Relaxed structures from a DFT study of the reaction Cl* + H* → HCl(g) (recombinative desorption) at the two atoms of one dimer (Ge-Cl and Ge-H) on otherwise clean Si0.5Ge0.5(001)-2×1, strained to the lattice of Si (−2.0%)

They can include metastable forms and reference structures, such as a clean host or a free molecule. Learned potentials proposed many of the starting structures, and made any amorphous part.

A slab (ClGe57H33Si55), relaxed in r2SCAN+rVV10 with the first 64 atoms held:
146
Lattice="15.3748 0 0 0 15.3748 0 0 0 25" pbc="T T F"
H 1.922 0.803 6.033
H 5.766 0.766 6
H 9.609 0.803 6.033
H 13.453 0.766 6
H 1.922 3.04 6.033
H 9.609 3.04 6.033
H 5.766 3.078 6
H 13.453 3.078 6
H 1.922 4.647 6.033
H 5.766 4.647 6.033
H 9.609 4.61 6
H 13.453 4.61 6
H 1.922 6.884 6.033
H 5.766 6.884 6.033
H 9.609 6.921 6
H 13.453 6.921 6
H 1.922 8.453 6
H 5.766 8.453 6
H 9.609 8.453 6
H 13.453 8.491 6.033
H 13.453 10.728 6.033
H 1.922 10.765 6
H 5.766 10.765 6
H 9.609 10.765 6
H 1.922 12.335 6.033
H 5.766 12.335 6.033
H 9.609 12.297 6
H 13.453 12.335 6.033
H 1.922 14.571 6.033
H 5.766 14.571 6.033
H 9.609 14.609 6
H 13.453 14.571 6.033
Si 1.922 1.922 7.018
Ge 5.766 1.922 7.018
Si 9.609 1.922 7.018
Ge 13.453 1.922 7.018
Si 1.922 5.766 7.018
Si 5.766 5.766 7.018
Ge 9.609 5.766 7.018
Ge 13.453 5.766 7.018
Ge 1.922 9.609 7.018
Ge 5.766 9.609 7.018
Ge 9.609 9.609 7.018
Si 13.453 9.609 7.018
Si 1.922 13.453 7.018
Si 5.766 13.453 7.018
Ge 9.609 13.453 7.018
Si 13.453 13.453 7.018
Si 0 1.922 8.424
Ge 3.844 1.922 8.424
Si 7.687 1.922 8.424
Ge 11.531 1.922 8.424
Ge 0 5.766 8.424
Si 3.844 5.766 8.424
Ge 7.687 5.766 8.424
Ge 11.531 5.766 8.424
Ge 0 9.609 8.424
Si 3.844 9.609 8.424
Si 7.687 9.609 8.424
Si 11.531 9.609 8.424
Ge 0 13.453 8.424
Ge 3.844 13.453 8.424
Si 7.687 13.453 8.424
Si 11.531 13.453 8.424
Si 7.665 0 9.79
Si 15.318 0.029 9.813
Ge 7.677 3.816 9.835
Si 11.601 3.845 9.832
Ge 15.332 3.814 9.842
Si 3.891 3.866 9.785
Ge 3.827 7.688 9.819
Ge 7.663 7.714 9.846
Ge 11.545 7.718 9.843
Si 15.344 7.686 9.826
Ge 3.876 11.505 9.832
Si 7.703 11.527 9.772
Si 11.56 11.532 9.779
Si 15.368 11.534 9.813
Ge 3.832 -0.001 9.873
Ge 11.544 15.342 9.864
Si 1.848 0.03 11.148
Ge 1.978 3.814 11.144
Si 1.869 7.716 11.145
Si 1.907 11.512 11.119
Si 9.626 11.52 11.09
Ge 9.665 3.811 11.176
Si 9.601 7.722 11.173
Si 9.553 15.347 11.157
Si 13.467 0.006 11.3
Ge 5.745 3.836 11.308
Si 13.446 3.828 11.307
Ge 5.736 7.7 11.338
Ge 13.475 7.712 11.327
Ge 5.835 11.532 11.286
Ge 13.472 11.546 11.27
Ge 5.787 15.367 11.318
Si 1.922 1.896 12.525
Si 9.598 1.865 12.524
Ge 1.92 5.787 12.535
Ge 9.663 5.797 12.541
Si 1.908 9.63 12.47
Si 9.65 9.638 12.471
Ge 1.906 13.448 12.492
Si 9.59 13.409 12.464
Si 13.443 1.921 12.686
Si 13.488 9.646 12.742
Si 13.499 13.482 12.705
Ge 5.717 1.919 12.814
Ge 13.488 5.735 12.784
Ge 5.738 5.759 12.802
Ge 5.741 9.633 12.807
Ge 5.79 13.435 12.814
Ge 0.041 1.866 14.044
Si 0.102 9.546 14
Si 3.673 9.711 14.042
Si 7.83 9.67 13.989
Ge 11.469 9.72 14.03
Ge 11.472 13.328 13.983
Ge 7.786 1.767 14.119
Si 3.686 2.001 14.085
Ge 11.474 2.051 14.061
Ge 7.776 5.804 14.13
Si 0.097 5.908 14.117
Si 3.741 13.278 14.079
Si 0.049 13.568 14.07
Si 7.836 13.556 14.079
Ge 3.755 5.637 14.222
Ge 11.472 5.678 14.159
Si 2.801 7.701 14.82
Si 0.95 11.562 14.78
Si 8.79 11.6 14.834
Si 0.955 3.89 14.852
Ge 2.852 15.313 14.883
Ge 10.547 15.36 14.87
Ge 8.79 3.79 14.992
Ge 10.996 7.737 15.342
Ge 8.518 7.799 15.311
Si 0.572 7.764 15.517
Si 8.263 15.303 15.622
Si 11.086 3.824 15.665
Ge 3.221 11.493 15.67
Ge 11.063 11.546 15.696
Ge 0.472 15.369 15.691
Ge 3.213 3.744 15.759
H 11.47 7.82 16.799
Cl 7.602 7.909 17.294

A slab (Ge57H32Si55), relaxed in r2SCAN+rVV10 with the first 64 atoms held:
144
Lattice="15.3748 0 0 0 15.3748 0 0 0 25" pbc="T T F"
H 1.922 0.803 6.033
H 5.766 0.766 6
H 9.609 0.803 6.033
H 13.453 0.766 6
H 1.922 3.04 6.033
H 9.609 3.04 6.033
H 5.766 3.078 6
H 13.453 3.078 6
H 1.922 4.647 6.033
H 5.766 4.647 6.033
H 9.609 4.61 6
H 13.453 4.61 6
H 1.922 6.884 6.033
H 5.766 6.884 6.033
H 9.609 6.921 6
H 13.453 6.921 6
H 1.922 8.453 6
H 5.766 8.453 6
H 9.609 8.453 6
H 13.453 8.491 6.033
H 13.453 10.728 6.033
H 1.922 10.765 6
H 5.766 10.765 6
H 9.609 10.765 6
H 1.922 12.335 6.033
H 5.766 12.335 6.033
H 9.609 12.297 6
H 13.453 12.335 6.033
H 1.922 14.571 6.033
H 5.766 14.571 6.033
H 9.609 14.609 6
H 13.453 14.571 6.033
Si 1.922 1.922 7.018
Ge 5.766 1.922 7.018
Si 9.609 1.922 7.018
Ge 13.453 1.922 7.018
Si 1.922 5.766 7.018
Si 5.766 5.766 7.018
Ge 9.609 5.766 7.018
Ge 13.453 5.766 7.018
Ge 1.922 9.609 7.018
Ge 5.766 9.609 7.018
Ge 9.609 9.609 7.018
Si 13.453 9.609 7.018
Si 1.922 13.453 7.018
Si 5.766 13.453 7.018
Ge 9.609 13.453 7.018
Si 13.453 13.453 7.018
Si 0 1.922 8.424
Ge 3.844 1.922 8.424
Si 7.687 1.922 8.424
Ge 11.531 1.922 8.424
Ge 0 5.766 8.424
Si 3.844 5.766 8.424
Ge 7.687 5.766 8.424
Ge 11.531 5.766 8.424
Ge 0 9.609 8.424
Si 3.844 9.609 8.424
Si 7.687 9.609 8.424
Si 11.531 9.609 8.424
Ge 0 13.453 8.424
Ge 3.844 13.453 8.424
Si 7.687 13.453 8.424
Si 11.531 13.453 8.424
Si 7.667 0 9.789
Si 15.321 0.029 9.812
Ge 7.676 3.816 9.834
Si 11.598 3.847 9.834
Ge 15.325 3.815 9.844
Si 3.891 3.867 9.786
Ge 3.823 7.688 9.819
Ge 7.666 7.714 9.842
Ge 11.544 7.718 9.846
Si 15.341 7.686 9.825
Ge 3.877 11.504 9.833
Si 7.703 11.527 9.771
Si 11.562 11.532 9.778
Si 15.364 11.532 9.816
Ge 11.548 15.342 9.862
Ge 3.834 15.373 9.874
Si 1.849 0.026 11.148
Ge 1.975 3.811 11.14
Si 1.866 7.713 11.145
Si 1.906 11.51 11.117
Si 9.626 11.527 11.086
Ge 9.659 3.815 11.18
Si 9.596 7.729 11.177
Si 9.557 15.35 11.152
Si 13.47 0.006 11.299
Ge 5.748 3.833 11.309
Si 13.44 3.836 11.315
Ge 5.739 7.698 11.33
Ge 13.477 7.709 11.33
Ge 5.838 11.531 11.287
Ge 13.468 11.538 11.279
Ge 5.79 15.365 11.319
Si 1.924 1.894 12.521
Si 9.601 1.863 12.522
Ge 1.919 5.781 12.536
Si 1.906 9.628 12.467
Si 9.671 9.648 12.474
Ge 1.907 13.444 12.494
Si 9.594 13.416 12.458
Ge 9.691 5.806 12.555
Si 13.446 1.922 12.683
Si 13.501 13.481 12.703
Ge 5.721 1.917 12.816
Ge 13.468 5.743 12.802
Ge 5.745 5.764 12.798
Ge 5.743 9.624 12.805
Si 13.47 9.637 12.756
Ge 5.795 13.433 12.816
Ge 0.045 1.873 14.039
Si 0.097 9.55 13.996
Si 3.673 9.707 14.038
Si 7.827 9.67 14.01
Ge 11.476 13.32 13.98
Ge 7.792 1.761 14.119
Si 3.687 1.996 14.081
Ge 11.48 2.056 14.059
Si 0.091 5.913 14.117
Ge 11.459 9.626 14.072
Si 3.745 13.273 14.08
Si 7.846 13.545 14.074
Si 0.048 13.573 14.072
Ge 3.76 5.63 14.219
Ge 7.762 5.796 14.181
Ge 11.469 5.784 14.217
Si 0.954 3.899 14.85
Si 2.802 7.696 14.813
Si 0.947 11.566 14.78
Si 8.823 11.592 14.821
Ge 2.853 15.308 14.881
Ge 10.558 15.358 14.866
Ge 8.824 3.781 14.979
Ge 8.896 7.775 14.993
Si 0.577 7.769 15.51
Si 11.107 3.849 15.639
Si 8.274 15.294 15.617
Ge 0.475 0.002 15.689
Ge 11.236 7.761 15.746
Ge 3.22 11.488 15.667
Ge 11.082 11.521 15.677
Ge 3.214 3.739 15.756

A slab (Ge57H32Si55), relaxed in r2SCAN+rVV10 with the first 64 atoms held:
144
Lattice="15.3748 0 0 0 15.3748 0 0 0 25" pbc="T T F"
H 1.922 0.803 6.033
H 5.766 0.766 6
H 9.609 0.803 6.033
H 13.453 0.766 6
H 1.922 3.04 6.033
H 9.609 3.04 6.033
H 5.766 3.078 6
H 13.453 3.078 6
H 1.922 4.647 6.033
H 5.766 4.647 6.033
H 9.609 4.61 6
H 13.453 4.61 6
H 1.922 6.884 6.033
H 5.766 6.884 6.033
H 9.609 6.921 6
H 13.453 6.921 6
H 1.922 8.453 6
H 5.766 8.453 6
H 9.609 8.453 6
H 13.453 8.491 6.033
H 13.453 10.728 6.033
H 1.922 10.765 6
H 5.766 10.765 6
H 9.609 10.765 6
H 1.922 12.335 6.033
H 5.766 12.335 6.033
H 9.609 12.297 6
H 13.453 12.335 6.033
H 1.922 14.571 6.033
H 5.766 14.571 6.033
H 9.609 14.609 6
H 13.453 14.571 6.033
Si 1.922 1.922 7.018
Ge 5.766 1.922 7.018
Si 9.609 1.922 7.018
Ge 13.453 1.922 7.018
Si 1.922 5.766 7.018
Si 5.766 5.766 7.018
Ge 9.609 5.766 7.018
Ge 13.453 5.766 7.018
Ge 1.922 9.609 7.018
Ge 5.766 9.609 7.018
Ge 9.609 9.609 7.018
Si 13.453 9.609 7.018
Si 1.922 13.453 7.018
Si 5.766 13.453 7.018
Ge 9.609 13.453 7.018
Si 13.453 13.453 7.018
Si 0 1.922 8.424
Ge 3.844 1.922 8.424
Si 7.687 1.922 8.424
Ge 11.531 1.922 8.424
Ge 0 5.766 8.424
Si 3.844 5.766 8.424
Ge 7.687 5.766 8.424
Ge 11.531 5.766 8.424
Ge 0 9.609 8.424
Si 3.844 9.609 8.424
Si 7.687 9.609 8.424
Si 11.531 9.609 8.424
Ge 0 13.453 8.424
Ge 3.844 13.453 8.424
Si 7.687 13.453 8.424
Si 11.531 13.453 8.424
Si 7.663 0 9.787
Si 15.318 0.029 9.813
Ge 7.682 3.82 9.839
Si 11.608 3.847 9.831
Ge 15.338 3.813 9.841
Si 3.899 3.868 9.788
Ge 3.828 7.689 9.818
Ge 11.533 7.718 9.846
Si 15.343 7.685 9.823
Ge 3.882 11.503 9.835
Si 7.699 11.528 9.77
Si 11.558 11.531 9.78
Si 15.37 11.533 9.812
Ge 3.829 -0.001 9.869
Ge 7.652 7.714 9.85
Ge 11.547 15.342 9.86
Si 1.847 0.03 11.147
Ge 1.984 3.812 11.143
Si 1.868 7.718 11.139
Si 1.909 11.511 11.116
Si 9.621 11.53 11.086
Si 9.556 15.354 11.146
Ge 9.677 3.82 11.178
Si 9.59 7.736 11.182
Si 13.466 0 11.3
Ge 5.752 3.844 11.318
Si 13.452 3.817 11.304
Ge 5.726 7.699 11.349
Ge 13.47 7.706 11.317
Ge 5.84 11.521 11.295
Ge 13.473 11.543 11.267
Ge 5.783 15.366 11.31
Si 1.925 1.896 12.528
Si 9.597 1.868 12.513
Ge 1.921 5.789 12.528
Si 1.906 9.629 12.469
Si 9.601 9.655 12.482
Ge 1.905 13.447 12.488
Si 9.583 13.421 12.455
Ge 9.626 5.812 12.567
Si 13.442 1.911 12.688
Si 13.496 9.634 12.731
Si 13.495 13.474 12.705
Ge 5.718 1.916 12.807
Ge 13.5 5.732 12.773
Ge 5.763 5.763 12.824
Ge 5.766 9.627 12.83
Ge 5.787 13.437 12.805
Ge 0.04 1.853 14.046
Ge 11.467 2.032 14.05
Si 0.101 9.533 14.005
Si 3.678 9.708 14.035
Ge 11.473 9.727 14.006
Ge 11.466 13.301 13.978
Ge 7.787 1.779 14.105
Si 3.692 2.002 14.086
Si 0.103 5.9 14.114
Si 7.829 9.549 14.068
Si 3.741 13.281 14.072
Si 7.831 13.548 14.064
Si 0.049 13.558 14.065
Ge 3.758 5.644 14.213
Ge 11.509 5.606 14.183
Ge 7.772 5.942 14.203
Si 0.96 3.877 14.847
Si 2.796 7.703 14.817
Si 8.724 11.55 14.798
Si 0.952 11.552 14.777
Ge 10.596 7.689 14.948
Ge 2.86 15.315 14.886
Ge 10.541 15.337 14.862
Ge 8.719 3.849 14.963
Si 0.568 7.754 15.522
Si 8.258 15.304 15.611
Ge 3.219 3.751 15.75
Si 11.019 3.776 15.668
Ge 3.224 11.492 15.659
Ge 11.001 11.528 15.684
Ge 0.477 15.356 15.689
Ge 8.234 7.829 15.779

A slab (ClGe57H33Si55), relaxed in r2SCAN+rVV10 with the first 64 atoms held:
146
Lattice="15.3748 0 0 0 15.3748 0 0 0 25" pbc="T T F"
H 1.922 0.803 6.033
H 5.766 0.766 6
H 9.609 0.803 6.033
H 13.453 0.766 6
H 1.922 3.04 6.033
H 9.609 3.04 6.033
H 5.766 3.078 6
H 13.453 3.078 6
H 1.922 4.647 6.033
H 5.766 4.647 6.033
H 9.609 4.61 6
H 13.453 4.61 6
H 1.922 6.884 6.033
H 5.766 6.884 6.033
H 9.609 6.921 6
H 13.453 6.921 6
H 1.922 8.453 6
H 5.766 8.453 6
H 9.609 8.453 6
H 13.453 8.491 6.033
H 13.453 10.728 6.033
H 1.922 10.765 6
H 5.766 10.765 6
H 9.609 10.765 6
H 1.922 12.335 6.033
H 5.766 12.335 6.033
H 9.609 12.297 6
H 13.453 12.335 6.033
H 1.922 14.571 6.033
H 5.766 14.571 6.033
H 9.609 14.609 6
H 13.453 14.571 6.033
Si 1.922 1.922 7.018
Ge 5.766 1.922 7.018
Si 9.609 1.922 7.018
Ge 13.453 1.922 7.018
Si 1.922 5.766 7.018
Si 5.766 5.766 7.018
Ge 9.609 5.766 7.018
Ge 13.453 5.766 7.018
Ge 1.922 9.609 7.018
Ge 5.766 9.609 7.018
Ge 9.609 9.609 7.018
Si 13.453 9.609 7.018
Si 1.922 13.453 7.018
Si 5.766 13.453 7.018
Ge 9.609 13.453 7.018
Si 13.453 13.453 7.018
Si 0 1.922 8.424
Ge 3.844 1.922 8.424
Si 7.687 1.922 8.424
Ge 11.531 1.922 8.424
Ge 0 5.766 8.424
Si 3.844 5.766 8.424
Ge 7.687 5.766 8.424
Ge 11.531 5.766 8.424
Ge 0 9.609 8.424
Si 3.844 9.609 8.424
Si 7.687 9.609 8.424
Si 11.531 9.609 8.424
Ge 0 13.453 8.424
Ge 3.844 13.453 8.424
Si 7.687 13.453 8.424
Si 11.531 13.453 8.424
Si 7.694 0.002 9.778
Si 15.347 0.028 9.806
Ge 7.629 3.818 9.843
Si 11.562 3.84 9.828
Ge 15.293 3.812 9.837
Si 3.849 3.869 9.785
Si 0.017 7.687 9.821
Ge 3.885 7.69 9.819
Ge 7.7 7.712 9.846
Ge 11.579 7.716 9.849
Ge 3.84 11.503 9.835
Si 7.671 11.529 9.79
Si 11.525 11.531 9.776
Si 15.339 11.534 9.819
Ge 3.873 0 9.867
Ge 11.583 15.344 9.862
Si 1.887 0.032 11.122
Ge 1.924 3.816 11.143
Si 1.93 7.722 11.131
Si 1.868 11.514 11.133
Si 9.601 11.523 11.106
Si 9.588 15.359 11.137
Ge 9.622 3.8 11.173
Si 9.642 7.715 11.183
Si 13.4 3.81 11.296
Ge 5.683 3.85 11.32
Ge 13.53 7.705 11.32
Ge 5.781 11.526 11.305
Ge 13.421 11.548 11.264
Ge 5.836 15.372 11.312
Si 13.513 15.372 11.305
Ge 5.793 7.704 11.357
Si 1.925 1.888 12.508
Si 9.59 1.856 12.527
Ge 1.926 5.798 12.52
Ge 9.606 5.778 12.547
Si 1.908 9.62 12.476
Si 9.575 9.632 12.485
Si 9.576 13.44 12.452
Ge 1.898 13.471 12.482
Si 13.436 1.91 12.689
Si 13.511 9.642 12.728
Si 13.483 13.47 12.716
Ge 5.709 1.919 12.805
Ge 13.525 5.719 12.763
Ge 5.78 5.763 12.831
Ge 5.768 9.634 12.847
Ge 5.772 13.449 12.814
Ge 11.46 1.818 14.048
Ge 0.047 2.04 14.025
Si 3.678 9.517 14.049
Ge 11.479 9.591 13.989
Si 0.107 9.709 14.013
Si 0.049 13.277 14.047
Ge 11.449 13.63 13.995
Si 3.675 1.785 14.072
Ge 7.765 2.002 14.137
Si 0.123 5.63 14.125
Ge 11.512 5.777 14.134
Si 7.839 9.762 14.065
Si 7.83 13.329 14.053
Si 3.721 13.619 14.084
Ge 7.808 5.647 14.178
Ge 3.758 5.946 14.183
Si 0.964 7.689 14.797
Si 8.703 15.334 14.826
Ge 2.817 3.845 14.916
Si 10.513 3.799 14.886
Ge 2.811 11.572 14.854
Ge 10.49 11.603 14.873
Ge 0.913 15.317 14.9
Ge 8.343 7.756 15.271
Ge 10.823 7.728 15.389
Si 0.509 11.492 15.538
Si 0.517 3.829 15.611
Si 3.156 7.801 15.606
Si 8.211 11.552 15.587
Ge 3.289 0.009 15.72
Ge 10.98 0.003 15.711
Ge 8.27 3.804 15.817
H 11.42 7.802 16.797
Cl 7.548 7.829 17.308

A slab (Ge57H32Si55), relaxed in r2SCAN+rVV10 with the first 64 atoms held:
144
Lattice="15.3748 0 0 0 15.3748 0 0 0 25" pbc="T T F"
H 1.922 0.803 6.033
H 5.766 0.766 6
H 9.609 0.803 6.033
H 13.453 0.766 6
H 1.922 3.04 6.033
H 9.609 3.04 6.033
H 5.766 3.078 6
H 13.453 3.078 6
H 1.922 4.647 6.033
H 5.766 4.647 6.033
H 9.609 4.61 6
H 13.453 4.61 6
H 1.922 6.884 6.033
H 5.766 6.884 6.033
H 9.609 6.921 6
H 13.453 6.921 6
H 1.922 8.453 6
H 5.766 8.453 6
H 9.609 8.453 6
H 13.453 8.491 6.033
H 13.453 10.728 6.033
H 1.922 10.765 6
H 5.766 10.765 6
H 9.609 10.765 6
H 1.922 12.335 6.033
H 5.766 12.335 6.033
H 9.609 12.297 6
H 13.453 12.335 6.033
H 1.922 14.571 6.033
H 5.766 14.571 6.033
H 9.609 14.609 6
H 13.453 14.571 6.033
Si 1.922 1.922 7.018
Ge 5.766 1.922 7.018
Si 9.609 1.922 7.018
Ge 13.453 1.922 7.018
Si 1.922 5.766 7.018
Si 5.766 5.766 7.018
Ge 9.609 5.766 7.018
Ge 13.453 5.766 7.018
Ge 1.922 9.609 7.018
Ge 5.766 9.609 7.018
Ge 9.609 9.609 7.018
Si 13.453 9.609 7.018
Si 1.922 13.453 7.018
Si 5.766 13.453 7.018
Ge 9.609 13.453 7.018
Si 13.453 13.453 7.018
Si 0 1.922 8.424
Ge 3.844 1.922 8.424
Si 7.687 1.922 8.424
Ge 11.531 1.922 8.424
Ge 0 5.766 8.424
Si 3.844 5.766 8.424
Ge 7.687 5.766 8.424
Ge 11.531 5.766 8.424
Ge 0 9.609 8.424
Si 3.844 9.609 8.424
Si 7.687 9.609 8.424
Si 11.531 9.609 8.424
Ge 0 13.453 8.424
Ge 3.844 13.453 8.424
Si 7.687 13.453 8.424
Si 11.531 13.453 8.424
Si 7.691 0.002 9.775
Si 15.349 0.027 9.803
Ge 7.623 3.82 9.842
Si 11.557 3.844 9.832
Ge 15.286 3.814 9.838
Si 3.847 3.869 9.786
Si 0.018 7.687 9.819
Ge 3.887 7.689 9.817
Ge 7.709 7.712 9.849
Ge 11.59 7.715 9.85
Ge 3.841 11.502 9.837
Si 7.671 11.529 9.79
Si 11.527 11.531 9.775
Si 15.337 11.533 9.821
Ge 3.874 -0.001 9.867
Ge 11.583 15.343 9.86
Si 1.888 0.03 11.121
Ge 1.92 3.815 11.141
Si 1.931 7.721 11.126
Si 1.868 11.512 11.133
Si 9.601 11.533 11.102
Si 9.585 15.362 11.128
Ge 9.61 3.807 11.177
Si 9.654 7.72 11.185
Ge 5.682 3.845 11.323
Si 13.395 3.814 11.302
Ge 13.54 7.702 11.325
Ge 5.782 11.524 11.307
Ge 13.419 11.541 11.27
Ge 5.836 15.369 11.311
Si 13.517 15.37 11.298
Ge 5.797 7.703 11.35
Si 9.578 13.449 12.45
Si 1.923 1.886 12.506
Si 9.593 1.857 12.514
Ge 1.923 5.799 12.516
Si 1.909 9.617 12.473
Si 9.615 9.64 12.485
Ge 1.898 13.469 12.482
Ge 9.644 5.791 12.576
Si 13.437 1.906 12.679
Si 13.496 9.636 12.737
Si 13.484 13.471 12.71
Ge 5.712 1.913 12.807
Ge 13.506 5.721 12.777
Ge 5.772 5.768 12.827
Ge 5.768 9.624 12.845
Ge 5.775 13.447 12.816
Ge 11.46 1.83 14.029
Ge 0.044 2.032 14.021
Si 3.677 9.511 14.05
Ge 11.487 9.49 14.041
Si 0.105 9.702 14.005
Si 0.047 13.272 14.045
Ge 11.453 13.63 13.988
Si 3.674 1.779 14.068
Ge 7.776 1.98 14.123
Si 0.118 5.626 14.119
Si 7.847 9.753 14.052
Si 7.832 13.31 14.055
Si 3.722 13.618 14.083
Ge 7.779 5.621 14.211
Ge 3.751 5.944 14.183
Ge 11.531 5.897 14.202
Si 10.583 3.856 14.841
Si 0.954 7.682 14.797
Ge 2.807 11.57 14.846
Ge 10.553 11.562 14.838
Si 8.709 15.313 14.826
Ge 2.812 3.839 14.908
Ge 0.909 15.311 14.899
Ge 8.695 7.719 14.959
Si 0.51 11.484 15.531
Si 0.515 3.825 15.604
Si 3.147 7.797 15.608
Si 8.269 11.534 15.57
Ge 3.285 0.007 15.719
Ge 10.986 0.012 15.705
Ge 8.343 3.768 15.795
Ge 11.063 7.761 15.797
